Relaxed structures: P-4m2 CdZnTe2(100) [zincblende (110)] on P-3m1 BaMg2P2(10-11)

4 cells of CdZnTe2(100) on 3 of BaMg2P2(10-11), with [02-1] along [1-10-1]; the film is strained by +2.3% and −4.5% in the plane and +0.3% along its normal. The learned potential PET-MAD placed the film on the substrate, for up to three pairs of terminations. DFT then relaxed up to 6 Å on each side of the interface, with the rest of the substrate held and the rest of the film rigid, and the same atoms of each slab alone.

The interface (21 Ba, 20 Cd, 42 Mg, 42 P, 40 Te and 20 Zn atoms), relaxed in r2SCAN+rVV10:
185
Lattice="-6.525 -8.4632 0 6.525 -8.4632 0 0 0 57.6" pbc="T T F"
Mg 0.001 -13.741 6.813
Mg -2.174 -5.278 6.813
Mg 2.175 -5.278 6.813
P -2.173 -12.518 7.207
P 2.177 -12.518 7.207
P 0.002 -4.054 7.207
Ba -4.348 -10.03 7.316
Ba 0.002 -10.03 7.316
Ba 4.353 -10.03 7.316
P 0 -16.107 7.656
P -2.175 -7.644 7.656
P 2.175 -7.643 7.656
Mg -4.349 -6.472 8.48
Mg 0.001 -6.472 8.48
Mg 4.351 -6.472 8.48
Mg -2.175 -12.075 9.794
Mg 2.175 -12.075 9.794
Mg 0 -3.612 9.794
P -4.351 -10.827 10.548
P 0 -10.827 10.548
P 4.349 -10.827 10.548
Ba 0 -16.855 10.8
Ba -2.175 -8.392 10.8
Ba 2.175 -8.392 10.8
P -4.351 -5.937 11.013
P -0.001 -5.937 11.013
P 4.349 -5.937 11.013
Mg 0 -13.168 11.758
Mg -2.175 -4.705 11.758
Mg 2.175 -4.705 11.758
Mg -4.35 -10.387 13.18
Mg 0 -10.387 13.18
Mg 4.35 -10.387 13.18
P -2.175 -9.149 13.966
P 2.175 -9.149 13.966
P 0 -0.685 13.966
Ba -4.35 -6.708 14.155
Ba 0 -6.708 14.155
Ba 4.35 -6.708 14.155
P 0 -12.73 14.344
P -2.175 -4.267 14.344
P 2.175 -4.267 14.344
Mg -2.175 -11.491 15.131
Mg 2.175 -11.491 15.131
Mg 0 -3.028 15.131
Mg -2.175 -8.71 16.553
Mg 2.175 -8.71 16.553
Mg 0 -0.247 16.553
P -4.35 -7.472 17.34
P 0 -7.472 17.34
P 4.35 -7.472 17.34
Ba 0 -13.494 17.529
Ba -2.175 -5.031 17.529
Ba 2.175 -5.031 17.529
P -2.175 -11.053 17.718
P 2.175 -11.053 17.718
P 0 -2.59 17.718
Mg -4.35 -9.815 18.504
Mg 0 -9.815 18.504
Mg 4.35 -9.815 18.504
Mg -4.35 -7.033 19.927
Mg 0 -7.033 19.927
Mg 4.35 -7.033 19.927
P 0 -14.258 20.713
P -2.175 -5.795 20.713
P 2.175 -5.795 20.713
Ba -2.175 -11.817 20.902
Ba 2.175 -11.817 20.902
Ba 0 -3.354 20.902
P -4.35 -9.376 21.091
P 0 -9.376 21.091
P 4.35 -9.376 21.091
Mg 0 -16.601 21.878
Mg -2.175 -8.138 21.878
Mg 2.175 -8.138 21.878
Mg 0 -13.82 23.3
Mg -2.175 -5.356 23.3
Mg 2.175 -5.356 23.3
P 2.156 -12.604 24.073
P -2.169 -12.518 24.055
P 0.017 -4.162 24.086
Ba 4.373 -10.153 24.249
Ba -4.379 -10.115 24.303
Ba 0.014 -10.126 24.285
P 2.173 -7.697 24.432
P -0.009 -16.192 24.451
P -2.173 -7.708 24.511
Mg -4.404 -6.514 25.244
Mg 4.383 -6.465 25.154
Mg 0.007 -6.483 25.261
Mg -2.188 -12.103 26.626
Mg 2.236 -12.13 26.634
Mg -0.025 -3.65 26.65
P 4.372 -10.922 27.297
P -4.422 -10.88 27.47
P 0.078 -10.899 27.634
Ba 2.272 -8.451 27.551
P 4.384 -6.013 27.618
Ba -2.172 -8.439 27.788
P -4.397 -6.053 27.809
Ba 6.344 -8.52 27.972
P 0.012 -6.009 27.984
Mg -0.052 -13.338 28.286
Mg 2.319 -4.835 28.422
Mg -2.191 -4.663 28.607
Cd -4.662 -10.73 30.157
Cd 1.028 -10.685 30.161
Cd 0.856 -6.599 30.498
Cd -4.764 -6.386 30.55
Te 2.896 -8.585 30.719
Te -3.166 -8.573 30.937
Te 3.097 -12.518 30.993
Te 2.853 -4.603 31.126
Te -0.318 -14.997 32.548
Te -0.231 -2.167 32.469
Te -0.317 -10.726 32.71
Zn 4.589 -8.657 32.787
Te -0.462 -6.47 32.925
Zn -1.788 -12.86 32.954
Zn -1.795 -4.201 33.031
Zn -1.862 -8.666 33.187
Cd 1.285 -2.279 34.849
Cd 1.321 -14.928 34.873
Cd 1.395 -10.691 34.954
Te 3.255 -8.597 35.04
Cd 1.451 -6.466 34.985
Te -3.338 -4.359 35.125
Te 3.23 -4.325 35.096
Te -3.435 -8.62 35.204
Te -0.258 -14.94 37.237
Zn -1.803 -12.822 37.24
Te -0.258 -10.709 37.237
Zn -1.803 -8.591 37.24
Zn 4.722 -8.591 37.24
Te -0.258 -6.477 37.237
Zn -1.803 -4.359 37.24
Te -0.258 -2.245 37.237
Cd 1.448 -14.942 39.458
Cd 1.448 -10.711 39.458
Te -3.252 -8.595 39.46
Te 3.272 -8.595 39.46
Cd 1.448 -6.479 39.458
Te -3.252 -4.364 39.46
Te 3.272 -4.364 39.46
Cd 1.448 -2.247 39.458
Te -0.258 -14.94 41.68
Zn -1.803 -12.822 41.682
Te -0.258 -10.709 41.68
Zn -1.803 -8.591 41.682
Zn 4.722 -8.591 41.682
Te -0.258 -6.477 41.68
Zn -1.803 -4.359 41.682
Te -0.258 -2.245 41.68
Cd 1.448 -14.942 43.901
Cd 1.448 -10.711 43.901
Te -3.252 -8.595 43.903
Te 3.272 -8.595 43.903
Cd 1.448 -6.479 43.901
Te -3.252 -4.364 43.903
Te 3.272 -4.364 43.903
Cd 1.448 -2.247 43.901
Te -0.258 -14.94 46.122
Zn -1.803 -12.822 46.125
Te -0.258 -10.709 46.122
Zn -1.803 -8.591 46.125
Zn 4.722 -8.591 46.125
Te -0.258 -6.477 46.122
Zn -1.803 -4.359 46.125
Te -0.258 -2.245 46.122
Te -3.331 -8.581 48.269
Te 3.194 -8.581 48.269
Te -3.331 -4.349 48.269
Te 3.194 -4.349 48.269
Cd 1.344 -14.927 48.471
Cd 1.344 -10.696 48.471
Cd 1.344 -6.464 48.471
Cd 1.344 -2.233 48.471
Zn -1.392 -12.815 49.968
Zn -1.392 -8.583 49.968
Zn 5.133 -8.583 49.968
Zn -1.392 -4.352 49.968
Te -0.203 -14.93 50.813
Te -0.203 -10.699 50.813
Te -0.203 -6.467 50.813
Te -0.203 -2.236 50.813

The strained slab of P-4m2 CdZnTe2(100) [zincblende (110)] alone (20 Cd, 40 Te and 20 Zn atoms), relaxed in r2SCAN+rVV10:
80
Lattice="-6.525 -8.4632 0 6.525 -8.4632 0 0 0 33.6" pbc="T T F"
Te -3.026 -12.818 6.605
Te -3.028 -8.587 6.606
Te 3.498 -8.587 6.605
Te -3.029 -4.355 6.606
Cd -4.573 -10.702 7.382
Cd 1.951 -10.701 7.384
Cd -4.574 -6.471 7.384
Cd 1.952 -6.47 7.385
Zn -1.81 -12.811 8.908
Zn -1.81 -8.58 8.908
Zn 4.715 -8.582 8.907
Zn -1.811 -4.349 8.908
Te -0.248 -14.929 9.019
Te -0.246 -10.697 9.018
Te -0.247 -6.465 9.019
Te -0.247 -2.237 9.018
Cd 1.475 -14.941 11.24
Cd 1.475 -10.709 11.24
Te -3.223 -8.593 11.181
Te 3.303 -8.593 11.181
Cd 1.475 -6.478 11.24
Te -3.223 -4.362 11.181
Te 3.302 -4.362 11.181
Cd 1.474 -2.247 11.239
Te -0.262 -14.949 13.418
Zn -1.807 -12.832 13.421
Te -0.261 -10.718 13.418
Zn -1.807 -8.6 13.421
Zn 4.718 -8.6 13.421
Te -0.261 -6.486 13.418
Zn -1.807 -4.369 13.421
Te -0.262 -2.255 13.418
Cd 1.445 -14.951 15.639
Cd 1.445 -10.72 15.639
Te -3.256 -8.605 15.642
Te 3.269 -8.605 15.642
Cd 1.444 -6.488 15.639
Te -3.256 -4.373 15.642
Te 3.269 -4.373 15.642
Cd 1.444 -2.257 15.639
Te -0.262 -14.949 17.861
Zn -1.807 -12.832 17.864
Te -0.261 -10.718 17.861
Zn -1.807 -8.6 17.864
Zn 4.718 -8.6 17.864
Te -0.261 -6.486 17.861
Zn -1.807 -4.369 17.864
Te -0.262 -2.255 17.861
Cd 1.445 -14.951 20.082
Cd 1.445 -10.72 20.082
Te -3.256 -8.605 20.085
Te 3.269 -8.605 20.085
Cd 1.444 -6.488 20.082
Te -3.256 -4.373 20.085
Te 3.269 -4.373 20.085
Cd 1.444 -2.257 20.082
Te -0.262 -14.949 22.304
Zn -1.807 -12.832 22.306
Te -0.261 -10.718 22.304
Zn -1.807 -8.6 22.306
Zn 4.718 -8.6 22.306
Te -0.261 -6.486 22.304
Zn -1.807 -4.369 22.306
Te -0.262 -2.255 22.304
Te -3.335 -8.59 24.45
Te 3.19 -8.59 24.45
Te -3.335 -4.358 24.45
Te 3.19 -4.358 24.45
Cd 1.341 -14.937 24.653
Cd 1.341 -10.705 24.653
Cd 1.341 -6.474 24.653
Cd 1.341 -2.242 24.653
Zn -1.395 -12.824 26.149
Zn -1.395 -8.592 26.149
Zn 5.13 -8.592 26.149
Zn -1.395 -4.361 26.149
Te -0.207 -14.94 26.995
Te -0.207 -10.708 26.995
Te -0.207 -6.476 26.995
Te -0.207 -2.245 26.995

The interface (21 Ba, 20 Cd, 42 Mg, 42 P, 40 Te and 20 Zn atoms), relaxed in r2SCAN+rVV10:
185
Lattice="-6.525 -8.4632 0 6.525 -8.4632 0 0 0 57.6" pbc="T T F"
Mg 0.001 -13.741 6.707
Mg -2.174 -5.278 6.707
Mg 2.175 -5.278 6.707
P -2.173 -12.518 7.101
P 2.177 -12.518 7.101
P 0.002 -4.054 7.101
Ba -4.348 -10.03 7.21
Ba 0.002 -10.03 7.21
Ba 4.353 -10.03 7.21
P 0 -16.107 7.551
P -2.175 -7.644 7.551
P 2.175 -7.643 7.551
Mg -4.349 -6.472 8.374
Mg 0.001 -6.472 8.374
Mg 4.351 -6.472 8.374
Mg -2.175 -12.075 9.688
Mg 2.175 -12.075 9.688
Mg 0 -3.612 9.688
P -4.351 -10.827 10.442
P 0 -10.827 10.442
P 4.349 -10.827 10.442
Ba 0 -16.855 10.694
Ba -2.175 -8.392 10.694
Ba 2.175 -8.392 10.694
P -4.351 -5.937 10.907
P -0.001 -5.937 10.907
P 4.349 -5.937 10.907
Mg 0 -13.168 11.652
Mg -2.175 -4.705 11.652
Mg 2.175 -4.705 11.652
Mg -4.35 -10.387 13.074
Mg 0 -10.387 13.074
Mg 4.35 -10.387 13.074
P -2.175 -9.149 13.861
P 2.175 -9.149 13.861
P 0 -0.685 13.861
Ba -4.35 -6.708 14.049
Ba 0 -6.708 14.049
Ba 4.35 -6.708 14.049
P 0 -12.73 14.238
P -2.175 -4.267 14.238
P 2.175 -4.267 14.238
Mg -2.175 -11.491 15.025
Mg 2.175 -11.491 15.025
Mg 0 -3.028 15.025
Mg -2.175 -8.71 16.447
Mg 2.175 -8.71 16.447
Mg 0 -0.247 16.447
P -4.35 -7.472 17.234
P 0 -7.472 17.234
P 4.35 -7.472 17.234
Ba 0 -13.494 17.423
Ba -2.175 -5.031 17.423
Ba 2.175 -5.031 17.423
P -2.175 -11.053 17.612
P 2.175 -11.053 17.612
P 0 -2.59 17.612
Mg -4.35 -9.815 18.399
Mg 0 -9.815 18.399
Mg 4.35 -9.815 18.399
Mg -4.35 -7.033 19.821
Mg 0 -7.033 19.821
Mg 4.35 -7.033 19.821
P 0 -14.258 20.607
P -2.175 -5.795 20.607
P 2.175 -5.795 20.607
Ba -2.175 -11.817 20.796
Ba 2.175 -11.817 20.796
Ba 0 -3.354 20.796
P -4.35 -9.376 20.985
P 0 -9.376 20.985
P 4.35 -9.376 20.985
Mg 0 -16.601 21.772
Mg -2.175 -8.138 21.772
Mg 2.175 -8.138 21.772
Mg 0 -13.82 23.194
Mg -2.175 -5.356 23.194
Mg 2.175 -5.356 23.194
P 2.164 -12.56 23.911
P -2.147 -12.564 23.951
P -0.01 -4.168 24.014
Ba -4.356 -10.139 24.154
Ba 0 -10.11 24.174
Ba 4.367 -10.138 24.164
P -0.014 -16.182 24.352
P -2.161 -7.729 24.392
P 2.168 -7.682 24.389
Mg -4.354 -6.506 25.054
Mg 4.386 -6.445 25.133
Mg -0.039 -6.49 25.166
Mg 2.257 -12.139 26.441
Mg -2.218 -12.103 26.503
Mg -0.04 -3.608 26.582
P -4.354 -10.878 27.208
P 4.332 -10.883 27.332
P 0.041 -10.89 27.458
Ba 2.296 -8.375 27.531
P -4.344 -6.052 27.518
P 4.372 -5.975 27.697
Ba 0.011 -0.044 27.662
Ba -2.295 -8.484 27.837
P -0.098 -5.97 27.969
Mg 0.057 -13.366 28.163
Mg 2.249 -4.662 28.357
Mg -2.372 -4.704 28.465
Zn 0.762 -10.742 29.678
Zn 0.302 -6.359 30.32
Te 2.108 -12.769 30.733
Te -4.625 -8.584 30.683
Te 1.66 -8.579 30.798
Te 1.914 -4.39 31.072
Zn 0.771 -14.863 31.437
Zn 0.661 -2.225 31.476
Te -1.038 -10.69 32.807
Te -1.192 -6.427 32.795
Cd -2.876 -8.64 33.012
Cd 3.392 -8.544 32.976
Te -1.211 -14.933 33.079
Cd -3.003 -4.367 33.183
Te -1.272 -2.164 33.154
Cd -2.856 -12.659 33.275
Zn 0.144 -10.635 35.142
Zn 0.153 -6.457 35.117
Te -4.669 -8.559 35.186
Te 1.756 -8.541 35.237
Zn 0.266 -14.943 35.276
Te 1.729 -12.765 35.279
Te 1.743 -4.349 35.275
Zn 0.282 -2.179 35.299
Cd -3.038 -12.788 37.449
Cd -3.038 -8.556 37.449
Cd 3.487 -8.556 37.449
Cd -3.038 -4.324 37.449
Te -1.214 -14.904 37.451
Te -1.214 -10.672 37.451
Te -1.214 -6.441 37.451
Te -1.214 -2.209 37.451
Zn 0.236 -14.899 39.673
Te 1.781 -12.786 39.671
Zn 0.236 -10.668 39.673
Te -4.744 -8.554 39.671
Te 1.781 -8.554 39.671
Zn 0.236 -6.436 39.673
Te 1.781 -4.322 39.671
Zn 0.236 -2.205 39.673
Te -1.214 -14.904 41.894
Cd -3.038 -12.788 41.892
Te -1.214 -10.672 41.894
Cd -3.038 -8.556 41.892
Cd 3.487 -8.556 41.892
Te -1.214 -6.441 41.894
Cd -3.038 -4.324 41.892
Te -1.214 -2.209 41.894
Zn 0.236 -14.899 44.116
Te 1.781 -12.786 44.113
Zn 0.236 -10.668 44.116
Te -4.744 -8.554 44.113
Te 1.781 -8.554 44.113
Zn 0.236 -6.436 44.116
Te 1.781 -4.322 44.113
Zn 0.236 -2.205 44.116
Te -1.214 -14.904 46.337
Cd -3.038 -12.788 46.334
Te -1.214 -10.672 46.337
Cd -3.038 -8.556 46.334
Cd 3.487 -8.556 46.334
Te -1.214 -6.441 46.337
Cd -3.038 -4.324 46.334
Te -1.214 -2.209 46.337
Te 1.751 -12.776 48.535
Te -4.774 -8.545 48.535
Te 1.751 -8.545 48.535
Te 1.751 -4.313 48.535
Zn 0.181 -14.89 48.618
Zn 0.181 -10.659 48.618
Zn 0.181 -6.427 48.618
Zn 0.181 -2.195 48.618
Cd -2.573 -12.78 50.166
Cd -2.573 -8.549 50.166
Cd 3.952 -8.549 50.166
Cd -2.573 -4.317 50.166
Te -1.023 -14.896 50.93
Te -1.023 -10.664 50.93
Te -1.023 -6.433 50.93
Te -1.023 -2.201 50.93

The strained slab of P-4m2 CdZnTe2(100) [zincblende (110)] alone (20 Cd, 40 Te and 20 Zn atoms), relaxed in r2SCAN+rVV10:
80
Lattice="-6.525 -8.4632 0 6.525 -8.4632 0 0 0 33.6" pbc="T T F"
Te 1.864 -12.784 6.6
Te -4.661 -8.553 6.601
Te 1.864 -8.552 6.601
Te 1.864 -4.321 6.601
Zn 0.687 -14.9 7.467
Zn 0.687 -10.668 7.468
Zn 0.687 -6.437 7.467
Zn 0.687 -2.205 7.467
Cd -3.078 -12.782 8.913
Cd -3.078 -8.55 8.913
Cd 3.447 -8.55 8.913
Cd -3.078 -4.319 8.913
Te -1.243 -14.898 9.177
Te -1.243 -10.667 9.177
Te -1.243 -6.435 9.177
Te -1.243 -2.203 9.177
Te 1.824 -12.794 11.258
Te -4.701 -8.562 11.258
Te 1.824 -8.562 11.258
Te 1.824 -4.331 11.258
Zn 0.271 -14.909 11.35
Zn 0.271 -10.678 11.35
Zn 0.271 -6.446 11.35
Zn 0.271 -2.215 11.35
Te -1.209 -14.917 13.521
Cd -3.034 -12.801 13.518
Te -1.209 -10.686 13.521
Cd -3.034 -8.569 13.518
Cd 3.491 -8.569 13.518
Te -1.209 -6.454 13.521
Cd -3.034 -4.338 13.518
Te -1.209 -2.223 13.521
Zn 0.24 -14.913 15.742
Te 1.785 -12.799 15.74
Zn 0.24 -10.681 15.742
Te -4.74 -8.567 15.74
Te 1.785 -8.567 15.74
Zn 0.24 -6.45 15.742
Te 1.785 -4.336 15.74
Zn 0.24 -2.218 15.742
Te -1.209 -14.917 17.963
Cd -3.034 -12.801 17.961
Te -1.209 -10.686 17.963
Cd -3.034 -8.569 17.961
Cd 3.491 -8.569 17.961
Te -1.209 -6.454 17.963
Cd -3.034 -4.338 17.961
Te -1.209 -2.223 17.963
Zn 0.24 -14.913 20.185
Te 1.785 -12.799 20.183
Zn 0.24 -10.681 20.185
Te -4.74 -8.567 20.183
Te 1.785 -8.567 20.183
Zn 0.24 -6.45 20.185
Te 1.785 -4.336 20.183
Zn 0.24 -2.218 20.185
Te -1.209 -14.917 22.406
Cd -3.034 -12.801 22.404
Te -1.209 -10.686 22.406
Cd -3.034 -8.569 22.404
Cd 3.491 -8.569 22.404
Te -1.209 -6.454 22.406
Cd -3.034 -4.338 22.404
Te -1.209 -2.223 22.406
Te 1.755 -12.79 24.604
Te -4.77 -8.558 24.604
Te 1.755 -8.558 24.604
Te 1.755 -4.326 24.604
Zn 0.185 -14.903 24.687
Zn 0.185 -10.672 24.687
Zn 0.185 -6.44 24.687
Zn 0.185 -2.209 24.687
Cd -2.569 -12.793 26.235
Cd -2.569 -8.562 26.235
Cd 3.956 -8.562 26.235
Cd -2.569 -4.33 26.235
Te -1.018 -14.909 27
Te -1.018 -10.678 27
Te -1.018 -6.446 27
Te -1.018 -2.215 27
